Relaxed structures: P4mm PbTiO3(210) on I4/mmm Ba2PbO4(001)

1 cell of PbTiO3(210) on 2 of Ba2PbO4(001), with [001] along [010]; the film is strained by +4.3% and −1.0% in the plane and −0.7% along its normal. The learned potential PET-MAD placed the film on the substrate, for up to three pairs of terminations. DFT then relaxed up to 6 Å on each side of the interface, with the rest of the substrate held and the rest of the film rigid, and the same atoms of each slab alone.

The strained slab of P4mm PbTiO3(210) alone (33 O, 11 Pb and 11 Ti atoms), relaxed in r2SCAN+rVV10:
55
Lattice="4.3103 0 0 0 8.6206 0 0 0 32" pbc="T T F"
O 2.503 3.261 6.756
O 0.056 7.864 7.126
Ti 4.182 3.462 7.181
Pb 1.895 0.456 7.787
O 0.124 5.074 7.867
O 0.199 2.402 8.591
Ti 4.133 6.881 8.581
O 2.336 6.905 8.768
O 0.289 8.527 9.639
Pb 1.848 4.351 9.664
O 2.414 1.615 10.393
Ti 4.165 1.592 10.437
O 0.259 5.91 10.456
O 0.265 3.349 11.249
Pb 1.832 7.652 11.283
O 0.24 0.766 12.156
O 2.392 5.077 12.155
Ti 4.161 5.075 12.156
Pb 1.838 2.487 13.021
O 0.243 6.803 13.02
O 0.24 4.214 13.887
O 2.392 8.526 13.886
Ti 4.161 8.524 13.887
O 0.243 1.631 14.751
Pb 1.838 5.936 14.751
O 2.392 3.353 15.616
Ti 4.161 3.351 15.617
O 0.24 7.662 15.617
Pb 1.838 0.763 16.482
O 0.243 5.079 16.481
O 0.24 2.49 17.348
O 2.392 6.801 17.346
Ti 4.161 6.8 17.348
Pb 1.838 4.211 18.212
O 0.243 8.527 18.212
O 2.392 1.629 19.077
Ti 4.161 1.627 19.078
O 0.24 5.938 19.078
O 0.243 3.355 19.942
Pb 1.838 7.66 19.942
O 2.391 5.071 20.75
O 0.26 0.809 20.836
Ti 4.135 5.116 20.794
Pb 1.865 2.474 21.537
O 0.219 6.814 21.608
O 0.217 4.216 22.489
Ti 4.199 8.384 22.607
O 2.394 8.579 22.66
O 0.227 1.5 23.651
Pb 1.63 5.779 23.997
Ti 4.097 3.335 24.053
O 2.312 3.05 24.152
O 0.267 7.612 24.229
Pb 2.018 0.74 24.808
O 0.188 4.574 25.234

The interface (12 Ba, 57 O, 17 Pb and 11 Ti atoms), relaxed in r2SCAN+rVV10:
97
Lattice="4.3103 0 0 0 8.6206 0 0 0 51.2" pbc="T T F"
O 4.304 0.004 6.591
O 4.304 4.314 6.591
Ba 2.155 2.153 6.809
Ba 2.155 6.463 6.809
Pb 4.308 0.002 8.718
O 4.3 2.157 8.708
O 2.152 4.306 8.71
Pb 4.308 4.312 8.718
O 4.3 6.467 8.708
O 2.152 8.616 8.71
Ba 2.148 2.151 10.642
Ba 2.148 6.462 10.642
O 4.309 0.007 10.875
O 4.309 4.317 10.875
O 2.155 2.155 13.174
O 2.155 6.466 13.174
Ba 0 0 13.418
Ba 0 4.31 13.418
O 2.155 0 15.335
O 0 2.155 15.335
Pb 2.155 2.155 15.335
O 2.155 4.31 15.335
O 0 6.466 15.335
Pb 2.155 6.466 15.335
Ba 0 0 17.253
Ba 0 4.31 17.253
O 2.155 2.155 17.496
O 2.155 6.466 17.496
O 0.045 4.393 19.819
O 4.278 8.519 19.796
Ba 2.135 2.175 20.046
Ba 2.154 6.456 20.039
O 4.275 2.174 21.804
O 2.114 0.045 21.911
Pb 4.276 0.018 21.936
Pb 0.03 4.301 21.993
O 2.185 4.333 22.042
O 4.258 6.438 22.091
Ba 2.063 6.578 23.844
Ba 2.31 2.256 23.965
O 4.203 0.049 24.063
O 0.156 3.951 24.191
O 2.799 5.644 26.041
Pb 0.387 0.652 26.493
Pb 0.132 4.235 26.566
O 2.87 2.491 26.92
O 0.677 7.007 27.139
Ti 2.459 6.796 27.406
O 2.88 8.613 27.667
O 0.756 1.616 28.682
Ti 2.54 1.821 28.672
O 2.84 5.985 28.936
O 2.822 3.334 29.695
Pb 0.223 7.676 29.873
O 2.91 0.707 30.466
Ti 2.473 5.018 30.576
O 0.732 5.084 30.636
Pb 0.158 2.489 31.333
O 2.918 6.787 31.449
O 2.911 4.198 32.266
O 0.753 8.51 32.264
Ti 2.522 8.508 32.266
O 2.914 1.615 33.13
Pb 0.199 5.92 33.13
O 0.753 3.338 33.995
Ti 2.522 3.336 33.996
O 2.911 7.647 33.996
Pb 0.199 0.748 34.86
O 2.914 5.063 34.86
O 2.911 2.474 35.726
O 0.753 6.786 35.725
Ti 2.522 6.784 35.727
Pb 0.199 4.196 36.591
O 2.914 8.511 36.59
O 0.753 1.614 37.456
Ti 2.522 1.612 37.457
O 2.911 5.923 37.457
O 2.914 3.339 38.321
Pb 0.199 7.644 38.321
O 2.911 0.75 39.187
O 0.753 5.062 39.186
Ti 2.522 5.06 39.187
Pb 0.192 2.483 40.076
O 2.946 6.787 40.088
O 2.931 4.226 40.89
O 0.779 8.516 40.946
Ti 2.526 8.546 40.913
O 2.958 1.613 41.701
Pb 0.207 5.773 41.682
O 0.691 3.223 42.579
Ti 2.486 3.255 42.771
O 2.868 7.739 42.752
O 2.783 5.054 43.48
Pb 0.249 1.058 43.576
O 2.73 2.268 44.224
Ti 2.542 6.672 44.161
O 0.863 6.868 44.581

The strained slab of P4mm PbTiO3(210) alone (33 O, 11 Pb and 11 Ti atoms), relaxed in r2SCAN+rVV10:
55
Lattice="4.3103 0 0 0 8.6206 0 0 0 32" pbc="T T F"
O 2.852 5.562 6.764
Pb 0.357 0.804 7.167
O 2.934 2.532 7.763
Ti 2.443 6.806 7.941
O 0.662 7.086 7.851
Pb 4.287 4.372 8.019
O 2.882 0.026 8.322
O 0.738 1.545 9.321
Ti 2.548 1.745 9.381
O 2.878 5.941 9.512
O 2.862 3.328 10.37
Pb 0.234 7.664 10.449
O 2.915 0.695 11.136
Ti 2.49 5.03 11.214
O 0.743 5.071 11.242
Pb 0.163 2.488 12.018
O 2.91 6.772 12.081
O 2.917 4.192 12.913
O 0.759 8.504 12.912
Ti 2.528 8.502 12.913
O 2.919 1.609 13.777
Pb 0.205 5.914 13.777
O 0.759 3.331 14.642
Ti 2.528 3.33 14.643
O 2.917 7.64 14.643
Pb 0.205 0.741 15.508
O 2.919 5.057 15.507
O 2.917 2.468 16.374
O 0.759 6.78 16.373
Ti 2.528 6.778 16.374
Pb 0.205 4.19 17.238
O 2.919 8.505 17.238
O 0.759 1.607 18.103
Ti 2.528 1.605 18.104
O 2.917 5.916 18.104
O 2.919 3.333 18.968
Pb 0.205 7.638 18.968
O 2.917 0.744 19.834
O 0.759 5.056 19.834
Ti 2.528 5.054 19.835
Pb 0.197 2.477 20.723
O 2.952 6.781 20.736
O 2.936 4.22 21.537
O 0.784 8.51 21.594
Ti 2.532 8.54 21.56
O 2.963 1.607 22.348
Pb 0.213 5.767 22.329
O 0.696 3.217 23.227
Ti 2.492 3.248 23.418
O 2.874 7.732 23.399
O 2.788 5.048 24.127
Pb 0.254 1.052 24.223
Ti 2.548 6.666 24.808
O 2.735 2.262 24.871
O 0.869 6.862 25.228
